Relaxed surfaces of Tm3O4F (R-3m)

Miller indices refer to the conventional cell with roughly a = 3.6 Å, c = 105.7 Å. A slab's termination, or an adsorbate's site, needn't be the most stable one. Unless it was free, the lattice is the bulk crystal's, which may come from another functional.

A (0001) slab (4 F, 16 O and 12 Tm atoms), relaxed in r2SCAN with the first 22 atoms held:
32
Lattice="3.6268 0 0 -1.8134 3.1409 0 0 0 49.1921" pbc="T T F"
F 0 0 12.625
F 1.813 1.047 13.979
Tm 0 0 15.047
O 0 2.094 15.627
O 0 0 17.302
Tm 0 2.094 17.878
O 1.813 1.047 19.289
Tm 0 0 20.701
O 0 2.094 21.276
O 0 0 22.95
Tm 0 2.094 23.525
O 1.813 1.047 24.936
Tm 0 0 26.348
O 0 2.094 26.923
O 0 0 28.597
Tm 0 2.094 29.173
O 1.813 1.047 30.584
Tm 0 0 31.996
O 0 2.094 32.571
O 0 0 34.245
Tm 0 2.094 34.82
O 1.813 1.047 36.232
F 0 0 7.629
Tm 0 2.094 8.732
O 1.813 1.047 9.317
O 0 2.094 10.972
Tm 1.813 1.047 11.556
Tm 0 0 37.641
O 0 2.094 38.221
O 0 0 39.874
Tm 0 2.094 40.458
F 1.813 1.047 41.561

A (0001) slab (4 F, 16 O and 12 Tm atoms), relaxed in r2SCAN:
32
Lattice="3.6268 0 0 -1.8134 3.1409 0 0 0 48.8715" pbc="T T F"
O 0 0 7.624
Tm 0 2.094 8.236
O 1.813 1.047 9.658
Tm 0 0 11.061
O 0 2.094 11.637
O 0 0 13.309
Tm 0 2.094 13.884
O 1.813 1.047 15.293
Tm 0 0 16.702
O 0 2.094 17.277
O 0 0 18.952
Tm 0 2.094 19.531
F 1.813 1.047 20.599
F 0 2.094 21.95
Tm 1.813 1.047 23.017
O 0 0 23.597
O 1.813 1.047 25.274
Tm 0 0 25.855
F 0 2.094 26.922
F 0 0 28.273
Tm 0 2.094 29.34
O 1.813 1.047 29.92
O 0 2.094 31.595
Tm 1.813 1.047 32.17
O 0 0 33.579
Tm 0 2.094 34.988
O 1.813 1.047 35.562
O 0 2.094 37.235
Tm 1.813 1.047 37.81
O 0 0 39.214
Tm 0 2.094 40.636
O 1.813 1.047 41.248

A (1 0 -1 28) slab (20 F, 80 O and 60 Tm atoms), relaxed in r2SCAN with the first 101 atoms held:
160
Lattice="3.6268 0 0 0 45.8431 0 0 0 31.6446" pbc="T T F"
O 1.813 4.361 11.919
O 0 19.07 11.941
O 0 38.121 12.437
O 1.813 6.987 12.459
O 0 21.697 12.48
O 1.813 29.91 12.457
Tm 0 11.608 12.7
Tm 1.813 42.742 12.679
O 1.813 9.854 12.798
O 0 40.987 12.777
Tm 0 8.099 12.896
Tm 1.813 22.813 12.913
Tm 0 31.026 12.891
Tm 1.813 39.233 12.874
F 0 24.304 13.035
F 1.813 32.517 13.013
O 1.813 12.72 13.137
O 0 43.854 13.116
O 0 0.636 13.656
O 1.813 15.346 13.677
F 0 26.683 13.78
F 1.813 34.896 13.758
Tm 1.813 5.258 13.897
Tm 0 19.967 13.919
Tm 1.813 28.174 13.902
Tm 0 36.387 13.88
O 0 3.503 13.995
O 1.813 18.212 14.016
Tm 1.813 1.748 14.093
Tm 0 16.458 14.114
O 0 6.369 14.334
O 0 29.289 14.335
O 1.813 37.502 14.313
O 1.813 21.079 14.356
O 0 8.995 14.874
O 1.813 23.706 14.894
O 0 31.918 14.872
O 1.813 40.129 14.852
Tm 1.813 13.617 15.115
Tm 0 44.75 15.094
O 0 11.862 15.213
O 1.813 42.996 15.191
Tm 1.813 10.107 15.311
Tm 0 24.821 15.328
Tm 1.813 33.034 15.306
Tm 0 41.241 15.289
F 0 34.525 15.428
O 1.813 0.019 15.531
F 1.813 26.312 15.45
O 0 14.728 15.552
O 1.813 2.645 16.07
O 0 17.354 16.092
F 1.813 28.691 16.195
F 0 36.904 16.172
Tm 0 7.266 16.312
Tm 1.813 21.975 16.334
Tm 0 30.182 16.317
Tm 1.813 38.395 16.294
O 1.813 5.511 16.41
O 0 20.221 16.431
Tm 0 3.756 16.507
Tm 1.813 18.466 16.529
O 1.813 8.378 16.749
O 0 39.511 16.728
O 0 23.087 16.771
O 1.813 31.298 16.75
O 1.813 11.004 17.288
O 0 25.714 17.309
O 1.813 33.927 17.287
O 0 42.138 17.267
Tm 1.813 0.916 17.508
Tm 0 15.625 17.53
O 1.813 13.87 17.628
O 0 45.004 17.606
Tm 0 12.116 17.725
Tm 1.813 26.83 17.743
Tm 0 35.043 17.721
Tm 1.813 43.25 17.704
F 1.813 36.533 17.843
O 0 2.027 17.946
F 0 28.32 17.865
O 1.813 16.737 17.967
O 0 4.653 18.485
O 1.813 19.363 18.507
F 0 30.7 18.609
F 1.813 38.913 18.587
Tm 1.813 9.274 18.727
Tm 0 23.983 18.749
Tm 1.813 32.19 18.731
Tm 0 40.403 18.709
O 0 7.52 18.825
O 1.813 22.229 18.846
Tm 1.813 5.765 18.922
Tm 0 20.474 18.944
O 1.813 41.519 19.143
O 0 10.386 19.164
O 1.813 25.096 19.185
O 0 33.306 19.165
O 0 13.012 19.703
O 0 35.935 19.702
O 1.813 44.146 19.681
O 0 17.469 7.721
Tm 1.813 18.592 8.183
F 0 20.154 8.174
O 1.813 11.26 8.902
Tm 0 15.914 9.22
Tm 0 12.363 9.341
O 1.813 14.312 9.307
O 1.813 17.032 9.645
O 0 4.941 10.077
O 1.813 19.636 10.084
Tm 1.813 9.624 10.374
Tm 1.813 6.036 10.525
O 0 8.01 10.488
Tm 0 20.77 10.493
F 1.813 22.278 10.567
O 0 10.73 10.778
O 0 13.315 11.268
O 1.813 44.415 11.265
Tm 0 3.275 11.536
O 0 16.19 11.617
Tm 1.813 17.964 11.564
O 1.813 1.634 11.668
Tm 1.813 14.436 11.696
Tm 0 45.53 11.721
Tm 0 2.942 19.919
Tm 1.813 17.689 19.902
O 1.813 1.191 19.985
O 0 15.735 19.952
Tm 1.813 14.101 20.087
Tm 1.813 37.075 20.105
Tm 0 45.256 20.063
F 0 38.596 20.27
O 1.813 4.062 20.356
O 0 18.798 20.358
O 1.813 6.652 20.838
O 1.813 9.37 21.134
Tm 0 11.342 21.098
F 1.813 32.771 21.098
Tm 0 34.255 21.149
F 0 40.985 21.083
Tm 0 7.762 21.247
Tm 1.813 42.472 21.231
O 1.813 12.436 21.546
O 1.813 35.415 21.578
O 0 43.605 21.59
O 0 0.387 21.962
O 1.813 38.049 22.041
O 0 3.106 22.316
Tm 1.813 5.032 22.282
Tm 1.813 1.526 22.392
Tm 0 39.145 22.547
O 0 6.138 22.721
F 1.813 40.534 22.912
F 0 34.877 23.48
Tm 1.813 36.433 23.481
F 1.813 43.263 23.525
Tm 0 44.74 23.477
O 1.813 0.05 23.928
O 0 37.546 23.973
